Relaxed point defects in InZnAsTe (Pca21)

Each is one defect in a periodic cell, named by the atoms that it adds and removes. Nearby atoms may have rearranged, and its site needn't be the most stable one. Unless it was free, the lattice is the bulk crystal's, which may come from another functional.

One Te vacancy (As12In12Te11Zn12, charge +2), relaxed in r2SCAN:
47
Lattice="-7.4659 0 7.093 0 -8.625 7.093 7.4659 8.625 7.093" pbc="T T T"
As 0.608 1.108 2.652
In -0.723 -0.981 3.577
Te -0.673 -5.391 6.146
As -0.585 -1.088 6.226
As -4.29 1.146 6.231
Te -0.648 3.269 6.179
Te 3.111 5.341 6.177
As 3.186 1.155 6.275
Zn 0.556 -3.147 6.441
In -3.047 -0.969 7.132
Zn 4.34 3.147 7.056
In 0.745 0.956 7.18
Te -3.093 -5.342 9.683
Te -6.818 -3.291 9.692
Te -3.116 3.215 9.684
Te 4.363 3.255 9.699
Te 0.645 5.368 9.658
As -3.186 -1.174 9.762
As 4.279 -1.091 9.797
As 0.594 1.178 9.794
As 4.286 7.475 9.794
Zn -4.311 -3.169 10.597
Zn 6.871 3.132 10.569
Zn -0.57 3.178 10.559
Zn 3.172 5.458 10.562
In -4.467 -7.689 10.704
Zn -0.809 -5.917 10.749
Zn 3.715 -3.169 10.767
In -4.466 0.913 10.771
In 3.02 0.98 10.796
In -0.923 -0.608 10.855
Te -0.639 3.286 13.221
Te 3.083 5.355 13.222
Te -4.337 -3.28 13.254
As -0.561 7.468 13.327
As -0.56 -1.123 13.365
As 3.176 1.156 13.391
Zn -3.178 -5.5 14.128
Zn 0.578 -3.136 14.098
Zn 4.28 3.181 14.117
Zn 0.574 5.482 14.114
In -6.736 -7.689 14.209
In -3.024 -0.948 14.281
In 4.47 -0.94 14.281
In 0.722 0.998 14.283
As 0.555 1.161 16.89
In -0.703 -0.946 17.801

One Te vacancy (As12In12Te11Zn12, charge -2), relaxed in r2SCAN:
47
Lattice="-7.4659 0 7.093 0 -8.625 7.093 7.4659 8.625 7.093" pbc="T T T"
As 0.55 1.457 2.79
In -0.689 -0.773 3.67
Te 3.084 5.373 6.061
Te -0.531 -5.207 6.243
As -0.46 -1.181 6.285
As -4.268 1.158 6.282
As 3.199 1.159 6.268
Te -0.56 3.27 6.264
Zn 4.257 3.222 7.038
In -2.937 -0.934 7.215
Zn 0.92 -3.021 7.269
In 0.766 0.923 7.299
Zn 2.355 -3.021 9.3
Te -3.099 -5.37 9.669
Te -6.92 -3.209 9.684
Te 4.343 3.229 9.732
Te -3.201 3.375 9.695
As 4.181 -1.254 9.752
As -3.097 -1.141 9.821
Te 0.651 5.239 9.817
As 4.306 7.506 9.834
As 0.395 0.74 9.918
Zn -4.351 -3.127 10.376
Zn -0.648 2.91 10.569
Zn 3.205 5.462 10.623
Zn -0.556 -4.863 10.672
In -0.583 -1.956 10.68
In 2.914 0.865 10.693
In -4.426 0.99 10.709
Zn 6.883 3.15 10.661
In -4.499 -7.676 10.754
Te -4.169 -3.25 13.041
As -0.457 -1.165 13.319
As 3.227 1.143 13.333
Te -0.639 3.266 13.254
Te 3.131 5.369 13.279
As -0.55 7.542 13.379
Zn -3.096 -5.461 14.145
Zn 4.373 3.141 14.108
Zn 0.57 5.502 14.1
In -2.895 -0.912 14.244
Zn 0.654 -3.111 14.26
In 4.415 -1.024 14.277
In 0.764 0.957 14.27
In -6.736 -7.583 14.351
As 0.5 1.118 16.922
In -0.809 -1.052 17.823

One Te vacancy (As12In12Te11Zn12, charge +1, atomic moments summing to 0.5 μB), relaxed in r2SCAN:
47
Lattice="-7.4659 0 7.093 0 -8.625 7.093 7.4659 8.625 7.093" pbc="T T T"
As 0.629 1.152 2.678
In -0.73 -0.927 3.596
Te -0.67 -5.357 6.142
As -0.601 -1.037 6.242
As -4.291 1.141 6.245
Te -0.642 3.298 6.205
Te 3.091 5.357 6.175
As 3.181 1.153 6.276
Zn 0.548 -3.088 6.475
Zn 4.318 3.155 7.044
In -3.062 -0.975 7.2
In 0.757 0.99 7.244
Te -3.099 -5.337 9.692
Te -6.842 -3.264 9.701
Te -3.128 3.249 9.691
Te 4.353 3.271 9.695
Te 0.627 5.354 9.701
As -3.116 -1.167 9.812
As 4.274 -1.071 9.771
As 0.509 1.116 9.846
As 4.279 7.485 9.796
Zn -4.321 -3.124 10.565
In -0.557 -1.217 10.598
Zn -0.596 3.142 10.599
Zn 6.865 3.135 10.554
Zn 3.157 5.466 10.571
In -4.474 -7.679 10.714
Zn 3.626 -3.13 10.744
Zn -0.785 -5.841 10.762
In -4.408 0.901 10.77
In 2.965 0.994 10.75
Te -4.352 -3.272 13.245
Te 3.08 5.354 13.231
As -0.558 -1.126 13.278
Te -0.648 3.288 13.252
As -0.563 7.491 13.335
As 3.168 1.157 13.364
Zn -3.179 -5.49 14.128
Zn 0.546 -3.067 14.149
Zn 4.278 3.167 14.123
Zn 0.563 5.49 14.12
In -6.74 -7.658 14.233
In -2.982 -0.946 14.238
In 0.704 0.957 14.25
In 4.457 -0.934 14.274
As 0.555 1.16 16.872
In -0.717 -0.94 17.802

One Te vacancy (As12In12Te11Zn12, charge -1, atomic moments summing to 0.5 μB), relaxed in r2SCAN:
47
Lattice="-7.4659 0 7.093 0 -8.625 7.093 7.4659 8.625 7.093" pbc="T T T"
As 0.691 1.025 2.721
In -0.666 -1.051 3.669
Te 3.083 5.378 5.994
Te -0.618 3.294 6.207
Te -0.538 -5.253 6.257
As -0.471 -1.191 6.31
As -4.275 1.122 6.285
As 3.204 1.186 6.254
Zn 4.258 3.254 7.022
In -2.944 -0.961 7.22
In 0.757 0.974 7.206
Zn 0.828 -3.056 7.309
Zn 1.965 -2.67 9.609
Te -3.054 -5.403 9.694
Te -6.744 -3.313 9.685
Te 4.413 3.313 9.712
Te -3.297 3.418 9.709
Te 0.628 5.326 9.72
As -2.924 -1.177 9.837
As 4.097 -1.203 9.763
As 0.494 1.161 9.823
As 4.321 7.47 9.81
Zn -4.201 -3.109 10.54
Zn -0.754 3.148 10.542
In -0.308 -1.279 10.634
Zn 3.162 5.477 10.612
In -4.255 0.94 10.719
In 2.989 1.01 10.682
Zn 6.933 3.139 10.66
In -4.485 -7.731 10.757
Zn -0.726 -5.943 10.781
Te -4.241 -3.251 13.181
Te -0.655 3.292 13.232
As -0.512 -1.118 13.327
As 3.202 1.156 13.338
Te 3.127 5.358 13.274
As -0.588 7.484 13.334
Zn 4.375 3.131 14.106
Zn 0.577 5.488 14.099
Zn -3.153 -5.489 14.189
Zn 0.694 -3.045 14.164
In 4.392 -1.024 14.25
In -6.763 -7.668 14.256
In -2.946 -0.886 14.277
In 0.736 0.984 14.266
As 0.511 1.105 16.92
In -0.851 -1.035 17.789

One As vacancy (As11In12Te12Zn12, charge +3), relaxed in r2SCAN:
47
Lattice="-7.4659 0 7.093 0 -8.625 7.093 7.4659 8.625 7.093" pbc="T T T"
In -1.005 -1.497 3.795
Te -0.676 -5.301 6.131
Te -0.668 3.291 6.214
Te 3.092 5.359 6.176
As -0.553 -1.159 6.307
As -4.205 1.162 6.256
As 3.221 1.175 6.357
Zn 0.602 -3.155 7.042
In 0.734 0.975 7.145
Zn 4.345 3.219 7.064
In -3.035 -0.988 7.184
Te -3.136 -5.363 9.632
Te -6.772 -3.31 9.637
Te 0.699 -3.277 9.688
Te -3.115 3.315 9.692
Te 4.375 3.269 9.701
Te 0.627 5.335 9.674
As 4.214 7.466 9.719
As -3.145 -1.231 9.793
As 4.261 -1.151 9.81
As 0.556 1.16 9.76
Zn 6.879 3.126 10.54
Zn 3.12 5.427 10.533
Zn -4.321 -3.188 10.636
Zn -0.559 3.147 10.576
In -4.423 -7.675 10.719
Zn 3.184 -3.138 10.665
In -0.648 -0.961 10.72
In 3.004 0.961 10.71
Zn -0.908 -4.928 10.796
In -3.87 0.942 10.93
Te -0.636 3.267 13.231
Te 3.105 5.372 13.195
Te -4.377 -3.242 13.254
As -0.544 -1.132 13.342
As 3.141 1.171 13.33
As -0.601 7.396 13.31
In -6.751 -7.68 13.589
Zn -3.199 -5.411 14.14
Zn 0.585 -3.115 14.129
Zn 4.268 3.16 14.061
Zn 0.608 5.44 14.063
In 4.417 -0.923 14.193
In -2.973 -0.973 14.308
In 0.709 0.97 14.29
As 0.564 1.123 16.928
In -0.747 -1.014 17.758

One As vacancy (As11In12Te12Zn12, charge -3), loosely relaxed in r2SCAN:
47
Lattice="-7.4659 0 7.093 0 -8.625 7.093 7.4659 8.625 7.093" pbc="T T T"
Zn 0.416 1.441 2.826
In -0.817 -0.619 3.726
Te -0.742 -5.2 6.022
Te -0.565 3.194 5.974
Te 3.106 5.371 6.111
As -4.365 1.192 6.239
As 3.208 1.146 6.334
As -0.595 -1.123 6.36
Zn 0.567 -3.115 7.122
Zn 4.275 3.173 7.069
In 0.712 0.999 7.22
In -3.054 -0.864 7.253
In 0.628 -7.375 7.356
Te -3.001 3.297 9.64
Te -3.024 -5.38 9.692
Te 0.611 -3.475 9.733
Te -6.855 -3.089 9.732
Te 4.317 3.323 9.719
Te 0.599 5.365 9.678
As 4.286 -1.14 9.798
As 4.205 7.484 9.822
As -3.247 -1.047 9.88
As 0.549 1.116 9.857
Zn -4.283 -3.18 10.495
Zn 3.129 -3.182 10.487
Zn 6.889 3.27 10.496
Zn -0.563 3.144 10.608
Zn 3.079 5.508 10.607
In -4.481 -7.603 10.696
In -0.721 -1.082 10.651
In 3.012 0.951 10.729
In -4.641 1.125 10.771
Te -4.368 -3.284 13.218
As -0.546 -1.165 13.317
Te -0.65 3.327 13.276
Te 3.038 5.415 13.268
As 3.161 1.155 13.357
As -0.538 7.635 13.377
Zn -3.035 -5.511 14.047
Zn 0.531 -3.24 14.063
Zn 4.243 3.194 14.168
Zn 0.523 5.601 14.171
In -3.001 -0.975 14.259
In 4.463 -0.948 14.304
In 0.697 0.958 14.266
As 0.5 1.194 16.883
In -0.744 -0.937 17.859

One As vacancy (As11In12Te12Zn12, charge +1), relaxed in r2SCAN:
47
Lattice="-7.4659 0 7.093 0 -8.625 7.093 7.4659 8.625 7.093" pbc="T T T"
In -0.282 -0.673 3.577
Te -0.642 -5.32 6.139
As -0.546 -1.127 6.217
As -4.192 1.145 6.247
As 3.126 1.128 6.186
Te 3.084 5.367 6.177
Te -0.664 3.255 6.287
Zn 0.6 -3.1 7.01
Zn 4.262 3.131 7.003
In -2.99 -1.012 7.187
In 0.76 0.881 7.267
Te -3.059 -5.421 9.645
Te -6.764 -3.262 9.679
Te 0.64 -3.221 9.703
Te 4.394 3.22 9.677
Te 0.7 5.343 9.715
As 4.249 -1.181 9.777
As -3.231 -1.147 9.797
Te -3.27 3.123 9.778
As 4.582 7.512 9.846
As 0.547 1.173 9.855
Zn -4.257 -3.209 10.529
Zn 3.316 5.49 10.534
Zn 3.182 -3.214 10.612
Zn -0.656 3.143 10.592
In -4.371 -7.758 10.692
In -4.92 0.734 10.684
In 3.011 0.925 10.749
In -0.789 -0.892 10.757
Zn -0.832 -4.985 10.852
Te -4.369 -3.285 13.213
Te 3.118 5.343 13.192
Te -0.665 3.272 13.25
As -0.61 7.379 13.292
As -0.582 -1.138 13.368
As 3.161 1.131 13.366
In -6.726 -7.718 13.657
Zn 4.301 3.137 14.067
Zn 0.622 5.437 14.12
Zn -3.217 -5.42 14.241
Zn 0.564 -3.125 14.155
In -3.054 -0.95 14.245
In 4.436 -0.945 14.32
In 0.698 0.966 14.278
As 0.601 1.13 16.921
Zn -0.545 3.16 17.63
In -0.745 -1.002 17.733

One As vacancy (As11In12Te12Zn12, charge -1), relaxed in r2SCAN:
47
Lattice="-7.4659 0 7.093 0 -8.625 7.093 7.4659 8.625 7.093" pbc="T T T"
In -0.26 -0.805 3.689
Te -0.668 -5.298 6.036
Te -0.628 3.239 6.12
Te 3.113 5.376 6.137
As 3.146 1.122 6.188
As -0.603 -1.111 6.309
As -4.452 1.156 6.285
Zn 0.537 -3.144 6.948
Zn 4.276 3.133 6.985
In -3.094 -0.906 7.122
In 0.756 0.918 7.246
In 0.623 -7.359 7.757
Te -3.057 -5.438 9.612
Te -6.768 -3.319 9.638
Te 0.671 -3.232 9.648
As -3.244 -1.169 9.742
Te -3.251 3.08 9.723
Te 4.375 3.214 9.653
Te 0.695 5.35 9.682
As 4.326 -1.187 9.784
As 0.555 1.163 9.846
As 4.591 7.532 9.847
Zn -4.25 -3.226 10.517
Zn 3.232 -3.237 10.548
Zn 3.319 5.507 10.526
Zn -0.665 -5.255 10.573
Zn -0.664 3.145 10.565
In -0.803 -0.926 10.695
In -5.043 0.561 10.725
In 3.026 0.896 10.736
In -4.401 -7.759 10.769
Te -4.369 -3.306 13.2
Te -0.651 3.312 13.226
Te 3.068 5.362 13.171
As -0.577 -1.142 13.314
As 3.186 1.117 13.35
As -0.454 7.682 13.41
Zn 4.316 3.176 14.005
Zn -3.191 -5.553 14.131
Zn 0.575 -3.141 14.103
Zn 0.536 5.58 14.071
In -3.041 -0.971 14.243
In 0.718 0.967 14.236
In 4.553 -0.95 14.291
As 0.619 1.111 16.857
Zn -0.553 3.108 17.597
In -0.683 -0.957 17.869

One As vacancy (As11In12Te12Zn12, charge -2, atomic moments summing to 0.6 μB), loosely relaxed in r2SCAN:
47
Lattice="-7.4659 0 7.093 0 -8.625 7.093 7.4659 8.625 7.093" pbc="T T T"
Zn 0.384 1.489 2.706
In -0.68 -0.732 3.772
Te -0.748 -5.183 6.004
Te -0.613 3.22 6.02
Te 3.079 5.401 6.132
As -4.378 1.203 6.231
As 3.168 1.163 6.349
As -0.588 -1.099 6.394
Zn 4.265 3.208 7.039
Zn 0.574 -3.115 7.117
In -3.086 -0.864 7.216
In 0.605 -7.375 7.258
In 0.679 1.046 7.26
Te -2.944 -5.401 9.696
Te 0.596 -3.467 9.732
Te -6.809 -3.127 9.707
Te -3.101 3.263 9.686
Te 4.334 3.311 9.694
Te 0.621 5.36 9.691
As -3.253 -1.089 9.844
As 4.276 -1.141 9.795
As 4.306 7.52 9.832
As 0.532 1.132 9.887
Zn -4.244 -3.222 10.511
Zn 3.102 -3.161 10.519
Zn 6.894 3.248 10.486
Zn -0.61 3.146 10.625
Zn 3.146 5.514 10.596
In -4.451 -7.588 10.689
In -0.73 -1.071 10.673
In 3.009 0.957 10.736
In -4.656 0.997 10.824
Te -4.376 -3.285 13.224
As -0.563 -1.16 13.33
Te -0.657 3.345 13.285
Te 3.052 5.408 13.252
As 3.161 1.168 13.36
As -0.544 7.635 13.351
Zn -3.074 -5.504 14.087
Zn 0.509 -3.232 14.092
Zn 0.538 5.615 14.142
Zn 4.254 3.194 14.177
In -3.022 -0.973 14.258
In 4.468 -0.93 14.294
In 0.693 0.967 14.256
As 0.529 1.188 16.876
In -0.741 -0.936 17.829

One Zn vacancy (As12In12Te12Zn11, charge -2), relaxed in r2SCAN:
47
Lattice="-7.4659 0 7.093 0 -8.625 7.093 7.4659 8.625 7.093" pbc="T T T"
As 0.546 1.158 2.709
In -0.711 -0.929 3.739
Te 3.1 5.364 6.144
Te -0.605 -5.272 6.193
Te -0.635 3.269 6.155
As -0.464 -1.343 6.313
As 3.153 1.132 6.254
As -4.305 1.168 6.274
Zn 4.28 3.139 7.022
In -2.914 -0.906 7.13
In 0.655 0.877 7.128
Te 0.63 -3.261 9.57
Te -3.081 -5.371 9.673
Te -6.816 -3.267 9.705
Te -3.114 3.288 9.68
Te 4.374 3.26 9.689
Te 0.638 5.339 9.699
As 4.282 -1.159 9.775
As -3.159 -1.14 9.772
As 0.539 1.117 9.784
As 4.304 7.487 9.811
Zn -0.511 -5.407 10.573
Zn -4.25 -3.158 10.618
Zn 3.062 -3.149 10.554
Zn -0.594 3.11 10.564
Zn 3.169 5.466 10.579
In -4.448 -7.661 10.743
In -0.684 -1.052 10.71
In -4.452 0.942 10.709
In 2.996 0.935 10.702
Zn 6.891 3.142 10.674
Te -4.447 -3.243 13.236
Te -0.646 3.277 13.238
Te 3.105 5.367 13.241
As 3.165 1.147 13.337
As -0.546 7.485 13.348
As -0.549 -1.14 13.352
Zn -3.191 -5.385 14.066
Zn 0.572 -3.151 14.117
Zn 4.369 3.135 14.08
In -6.8 -7.592 14.249
In -3.042 -1.021 14.213
Zn 0.589 5.486 14.151
In 4.461 -0.946 14.278
In 0.715 0.961 14.283
As 0.548 1.154 16.909
In -0.737 -0.966 17.815

One Zn vacancy (As12In12Te12Zn11, charge -1, atomic moments summing to 0.6 μB), relaxed in r2SCAN:
47
Lattice="-7.4659 0 7.093 0 -8.625 7.093 7.4659 8.625 7.093" pbc="T T T"
As 0.552 1.161 2.712
In -0.708 -0.958 3.676
Te 3.096 5.36 6.142
Te -0.6 -5.248 6.19
As 3.182 1.133 6.249
Te -0.641 3.249 6.154
As -0.494 -1.272 6.277
As -4.283 1.171 6.265
Zn 4.293 3.154 7.034
In -2.956 -0.955 7.16
In 0.72 0.898 7.169
Te 0.629 -3.269 9.546
Te -3.082 -5.369 9.674
Te -6.81 -3.283 9.687
Te -3.112 3.293 9.684
Te 4.374 3.265 9.696
Te 0.631 5.34 9.701
As 4.276 -1.161 9.774
As -3.155 -1.147 9.788
As 0.543 1.11 9.804
As 4.291 7.484 9.812
Zn -0.525 -5.401 10.575
Zn -4.257 -3.16 10.619
Zn 3.053 -3.149 10.558
Zn -0.597 3.11 10.563
Zn 3.155 5.461 10.578
In -4.456 -7.654 10.733
In -0.676 -1.064 10.719
In 3.006 0.937 10.708
In -4.443 0.954 10.708
Zn 6.886 3.145 10.669
Te -4.47 -3.244 13.235
Te -0.65 3.277 13.233
Te 3.092 5.35 13.236
As 3.164 1.143 13.342
As -0.553 7.501 13.346
As -0.541 -1.148 13.354
Zn -3.18 -5.38 14.083
Zn 0.578 -3.159 14.125
Zn 4.372 3.133 14.083
Zn 0.577 5.492 14.139
In -3.029 -1.028 14.22
In -6.775 -7.594 14.256
In 4.456 -0.95 14.279
In 0.713 0.973 14.283
As 0.543 1.153 16.911
In -0.745 -0.97 17.813

One In vacancy (As12In11Te12Zn12, charge -3), loosely relaxed in r2SCAN:
47
Lattice="-7.4659 0 7.093 0 -8.625 7.093 7.4659 8.625 7.093" pbc="T T T"
As 0.572 1.071 2.378
In -0.669 -0.859 3.613
Te -0.633 3.258 6.127
Te 3.108 5.382 6.138
Te -0.556 -5.458 6.186
As 3.174 1.139 6.233
As -0.583 -1.127 6.251
As -4.609 1.132 6.364
Zn 0.475 -3.202 6.956
Zn 4.291 3.158 7.023
In -3.079 -0.824 7.107
In 0.721 0.947 7.18
Te -3.076 -5.365 9.684
Te -6.835 -3.271 9.689
Te 0.643 -3.303 9.678
Te -3.082 3.245 9.667
Te 4.381 3.268 9.693
Te 0.651 5.356 9.697
As -3.174 -1.121 9.771
As 4.324 -1.142 9.799
As 0.57 1.128 9.816
As 4.301 7.515 9.811
Zn -0.487 -5.673 10.53
Zn -4.289 -3.153 10.535
Zn 3.176 -3.169 10.542
Zn -0.571 3.137 10.585
Zn 3.205 5.496 10.6
In -0.729 -1.003 10.705
In -4.596 0.932 10.675
In 3.031 0.945 10.75
Zn 6.929 3.15 10.666
In -4.437 -7.656 10.857
Te -4.378 -3.281 13.223
Te 3.088 5.355 13.248
As -0.54 -1.126 13.342
Te -0.635 3.296 13.25
As 3.199 1.151 13.37
As -0.397 7.77 13.464
Zn -3.214 -5.626 14.026
Zn 0.573 -3.152 14.12
Zn 4.414 3.185 14.071
Zn 0.491 5.623 14.079
In -3.018 -0.976 14.254
In 4.599 -0.933 14.267
In 0.75 0.978 14.312
As 0.568 1.13 16.915
In -0.708 -0.963 17.972

One In vacancy (As12In11Te12Zn12, charge -2, atomic moments summing to 0.6 μB), relaxed in r2SCAN:
47
Lattice="-7.4659 0 7.093 0 -8.625 7.093 7.4659 8.625 7.093" pbc="T T T"
As 0.583 1.085 2.353
In -0.648 -0.857 3.596
Te -0.678 3.253 6.122
Te 3.112 5.382 6.143
Te -0.52 -5.471 6.2
As -0.608 -1.108 6.238
As 3.156 1.15 6.236
As -4.442 1.144 6.288
Zn 0.445 -3.189 6.965
Zn 4.294 3.158 7.026
In -3.094 -0.932 7.16
In 0.706 0.959 7.192
Te -3.078 -5.372 9.695
Te -6.835 -3.275 9.69
Te 0.635 -3.296 9.678
Te -3.085 3.253 9.694
Te 4.393 3.26 9.696
Te 0.656 5.349 9.687
As -3.18 -1.123 9.8
As 4.321 -1.142 9.806
As 0.572 1.134 9.823
As 4.317 7.501 9.813
Zn -0.479 -5.658 10.521
Zn -4.296 -3.157 10.536
Zn 3.168 -3.162 10.55
Zn -0.565 3.14 10.591
Zn 3.201 5.475 10.58
In -0.721 -0.993 10.708
In -4.603 0.94 10.688
In 3.036 0.947 10.75
Zn 6.922 3.163 10.683
In -4.486 -7.67 10.753
Te -4.409 -3.236 13.222
Te 3.086 5.328 13.237
As -0.55 -1.13 13.342
Te -0.639 3.279 13.25
As 3.211 1.151 13.369
As -0.366 7.735 13.447
Zn -3.242 -5.493 14.103
Zn 0.57 -3.151 14.115
Zn 4.426 3.167 14.089
Zn 0.492 5.582 14.093
In -3.019 -0.948 14.267
In 4.609 -0.922 14.268
In 0.751 0.97 14.296
As 0.525 1.131 16.898
In -0.708 -0.985 17.959

One interstitial Te atom (As12In12Te13Zn12, charge -2), loosely relaxed in r2SCAN:
49
Lattice="-7.4659 0 7.093 0 -8.625 7.093 7.4659 8.625 7.093" pbc="T T T"
As 0.631 1.12 2.748
In -0.743 -0.906 3.693
Te -0.548 3.215 6.139
Te 3.12 5.271 6.094
Te -0.67 -5.386 6.176
As -0.577 -1.11 6.322
As -4.291 1.111 6.254
As 3.253 0.849 6.368
Zn 4.284 2.988 6.9
Zn 0.571 -3.148 7.015
In 0.824 0.925 7.31
In -2.992 -0.889 7.395
Te -6.979 -3.306 9.617
Te -2.519 1.535 9.641
Te 4.448 3.348 9.594
Te -2.923 -5.646 9.713
Te 0.611 -3.138 9.685
Te 0.818 5.452 9.696
As 4.334 7.422 9.784
As -3.329 -1.743 9.852
As 0.766 1.216 9.904
As 4.31 -0.819 10.038
Zn -4.516 -3.713 10.351
Zn -0.59 3.229 10.421
Zn -0.348 -5.425 10.624
Zn 3.087 -2.864 10.576
Zn 6.881 3.117 10.61
Zn 3.258 5.451 10.626
In -4.457 -7.801 10.736
In -0.952 -0.752 10.726
In -4.589 0.319 10.931
In 3.126 1.25 10.88
Te -4.533 -3.327 12.941
Te -0.667 3.261 13.128
As -0.593 -1.167 13.332
Te 3.126 5.325 13.265
As -0.522 7.469 13.377
As 3.132 1.139 13.48
Zn -3.215 -5.424 13.955
Zn 0.605 -3.145 14.097
Zn 0.569 5.416 14.059
In 4.457 -1.01 14.241
Zn 4.291 3.12 14.19
In -6.718 -7.68 14.312
In 0.636 0.948 14.269
In -2.953 -1.33 14.526
Te -2.683 -3.942 16.029
As 0.579 1.161 16.902
In -0.669 -0.942 17.856

One interstitial Te atom (As12In12Te13Zn12, charge -1, atomic moments summing to 0.6 μB), loosely relaxed in r2SCAN:
49
Lattice="-7.4659 0 7.093 0 -8.625 7.093 7.4659 8.625 7.093" pbc="T T T"
As 0.587 1.102 2.713
In -0.732 -0.942 3.68
Te -0.569 3.228 6.132
Te 3.093 5.317 6.131
Te -0.66 -5.39 6.159
As -4.287 1.13 6.235
As -0.585 -1.141 6.31
As 3.18 1.003 6.333
Zn 0.546 -3.169 7.026
Zn 4.285 3.077 6.953
In -3.026 -0.936 7.315
In 0.746 0.92 7.299
Te -2.564 1.554 9.476
Te -6.913 -3.306 9.648
Te 4.445 3.322 9.628
Te -2.999 -5.572 9.712
Te 0.612 -3.227 9.689
Te 0.856 5.412 9.712
As 4.342 7.444 9.783
As -3.269 -1.602 9.861
As 4.314 -0.951 9.922
As 0.711 1.168 9.909
Zn -4.448 -3.562 10.48
Zn -0.532 3.207 10.504
Zn -0.451 -5.489 10.602
Zn 3.056 -2.942 10.625
Zn 6.9 3.11 10.592
Zn 3.299 5.462 10.627
In -4.468 -7.783 10.725
In -0.835 -0.891 10.733
In 3.128 1.137 10.808
In -4.605 0.456 10.9
Te -4.475 -3.281 13.097
Te -0.672 3.254 13.165
Te 3.112 5.321 13.265
As -0.534 7.463 13.347
As -0.584 -1.18 13.355
As 3.161 1.135 13.423
Zn -3.164 -5.423 13.982
Zn 0.582 -3.163 14.146
Zn 0.559 5.428 14.077
Zn 4.299 3.121 14.174
In -6.718 -7.688 14.276
In 4.467 -0.988 14.252
In 0.677 0.943 14.258
In -3.003 -1.115 14.389
Te -2.628 -4.078 16.246
As 0.569 1.137 16.884
In -0.659 -0.987 17.816

One interstitial As atom (As13In12Te12Zn12, charge +1), relaxed in r2SCAN:
49
Lattice="-7.4659 0 7.093 0 -8.625 7.093 7.4659 8.625 7.093" pbc="T T T"
As 0.381 0.977 2.697
In -0.84 -1.11 3.665
As 3.172 1.168 6.126
Te -0.508 3.225 6.055
Te 3.086 5.391 6.113
Te -0.676 -5.394 6.157
As -0.526 -1.22 6.261
As -4.259 1.124 6.475
Zn 4.266 3.173 6.964
Zn 0.574 -3.228 7.063
In 0.763 0.888 7.149
In -2.943 -1.048 7.243
As -4.675 2.475 8.686
Te -2.632 3.976 9.387
Te 4.324 3.321 9.638
Te -3.087 -5.367 9.724
Te -6.894 -3.333 9.662
Te 0.668 -3.311 9.71
Te 0.664 5.358 9.706
As -3.128 -1.3 9.82
As 4.269 -0.935 9.771
As 0.538 1.072 9.769
As 4.184 7.498 9.862
Zn -0.543 -5.549 10.518
Zn -4.395 -3.221 10.516
Zn 3.157 -2.924 10.572
In -4.55 0.689 10.636
Zn -0.459 3.077 10.618
Zn 6.808 3.119 10.583
Zn 3.138 5.463 10.603
In -4.487 -7.596 10.764
In -0.687 -1.026 10.778
In 2.975 1.074 10.758
Te -4.416 -3.194 13.149
Te -0.659 3.207 13.243
Te 3.077 5.352 13.259
As -0.637 7.373 13.322
As -0.555 -1.169 13.392
As 3.141 1.169 13.383
Zn -2.992 -5.265 13.832
Zn 0.586 -3.168 14.138
Zn 0.544 5.408 14.105
In -6.902 -7.774 14.248
In -3.027 -0.903 14.232
Zn 4.276 3.15 14.163
In 4.4 -0.937 14.31
In 0.711 0.934 14.327
As 0.524 1.143 16.955
In -0.756 -0.982 17.804

One interstitial As atom (As13In12Te12Zn12, charge +3), loosely relaxed in r2SCAN:
49
Lattice="-7.4659 0 7.093 0 -8.625 7.093 7.4659 8.625 7.093" pbc="T T T"
As 0.632 1.047 2.681
In -0.907 -0.944 3.697
Te -0.729 -5.201 6.119
Te -0.659 3.298 6.178
Te 3.059 5.402 6.161
As -0.484 -1.075 6.263
As -4.328 1.197 6.317
As 3.19 1.215 6.371
Zn 0.601 -3.09 7.017
In -2.929 -0.908 7.104
Zn 4.29 3.263 7.065
In 0.728 1.037 7.205
As -5.6 -0.939 8.813
Te -3.107 -5.393 9.685
Te 0.617 -3.271 9.666
Te -6.843 -3.248 9.714
Te 4.268 3.33 9.712
Te -3.106 3.391 9.683
Te 0.611 5.389 9.717
As -3.247 -1.079 9.784
As 4.239 -1.098 9.819
As 0.498 1.217 9.807
As 4.182 7.514 9.791
Zn -4.227 -3.213 10.648
Zn 3.125 -3.089 10.627
Zn 6.676 2.949 10.635
Zn -0.608 3.221 10.615
Zn 3.095 5.511 10.631
Zn -0.687 -5.3 10.68
In 2.966 0.986 10.742
In -4.516 -7.658 10.792
In -0.541 -0.932 10.832
In -4.322 1.171 10.881
Te -4.371 -3.228 13.254
Te -0.69 3.301 13.254
Te 3.061 5.417 13.287
As -0.58 -1.131 13.414
As 3.123 1.201 13.351
As -0.623 7.54 13.367
In -6.883 -7.492 14.108
Zn -3.182 -5.426 14.136
Zn 4.23 3.193 14.127
Zn 0.493 5.493 14.063
Zn 0.578 -3.128 14.158
In -3.03 -0.927 14.31
In 4.379 -0.899 14.263
In 0.686 1.018 14.273
As 0.532 1.157 16.898
In -0.773 -0.95 17.815

One interstitial As atom (As13In12Te12Zn12, charge -1), loosely relaxed in r2SCAN:
49
Lattice="-7.4659 0 7.093 0 -8.625 7.093 7.4659 8.625 7.093" pbc="T T T"
As 0.549 1.118 2.665
In -0.709 -0.95 3.644
Te -0.68 -5.392 6.117
As -4.371 1.054 6.13
Te -0.645 3.249 6.107
As 3.122 1.102 6.235
Te 3.029 5.333 6.153
As -0.601 -1.145 6.269
Zn 0.543 -3.169 6.969
Zn 4.259 3.108 6.997
In 0.688 0.949 7.219
In -3.054 -0.93 7.262
As -2.637 1.799 9.249
Te 0.563 -3.288 9.647
Te -3.099 -5.498 9.669
Te -6.846 -3.293 9.655
Te 4.44 3.287 9.656
Te 0.83 5.356 9.71
As 4.355 7.434 9.743
As 4.275 -1.015 9.796
As 0.577 1.135 9.849
As -3.261 -1.373 9.853
Zn -0.574 -5.527 10.561
Zn -4.357 -3.383 10.566
Zn -0.601 3.146 10.584
Zn 3.286 5.465 10.591
Zn 2.954 -2.923 10.666
In -0.805 -0.974 10.701
In -4.499 0.842 10.709
In 3.035 1.054 10.724
Te -4.414 -3.386 13.209
Te -0.695 3.246 13.213
Te 3.09 5.327 13.234
As -0.617 -1.188 13.331
As 3.149 1.115 13.349
As -0.586 7.439 13.288
Zn -3.165 -5.662 14.137
Zn 4.266 3.121 14.116
Zn 0.554 5.446 14.074
In -6.78 -7.71 14.228
Zn 0.525 -3.164 14.166
In -3.088 -1.019 14.248
In 4.439 -0.999 14.222
In 0.672 0.922 14.207
Te -2.645 -4.186 16.541
As 0.532 1.097 16.82
Zn -0.529 3.107 17.644
In 2.964 0.814 17.725
In -0.698 -1.03 17.751
